Relaxed crystal structures

CdCr2O7 (R-3c), no spin, relaxed in r2SCAN+U:
{"group": "R-3c", "cell": {"a": 5.4, "c": 42.762}, "sites": [["Cd", "6b", 0, 0, 0], ["Cr", "12c", 0, 0, 0.2094], ["O", "6a", 0, 0, 0.25], ["O", "36f", 0.0306, 0.2961, 0.1971]]}

CdCr2O7 (R-3c), relaxed in r2SCAN+U:
{"group": "R-3c", "cell": {"a": 5.4, "c": 42.762}, "sites": [["Cd", "6b", 0, 0, 0], ["Cr", "12c", 0, 0, 0.2094], ["O", "6a", 0, 0, 0.25], ["O", "36f", 0.0306, 0.2961, 0.1971]]}

CdCr2O7 (Pnnm), no spin, relaxed in r2SCAN+U:
{"group": "Pnnm", "cell": {"a": 7.471, "b": 9.154, "c": 5.771}, "sites": [["Cd", "2a", 0, 0, 0], ["Cr", "4g", 0.1895, 0.6099, 0], ["O", "8h", 0.195, 0.0753, 0.2713], ["O", "4g", 0.1283, 0.7783, 0], ["O", "2c", 0, 0.5, 0]]}

HgCr2O7 (R-3c), relaxed in r2SCAN+U:
{"group": "R-3c", "cell": {"a": 5.384, "c": 43.22}, "sites": [["Hg", "6b", 0, 0, 0], ["Cr", "12c", 0, 0, 0.2098], ["O", "6a", 0, 0, 0.25], ["O", "36f", 0.0168, 0.2913, 0.1976]]}
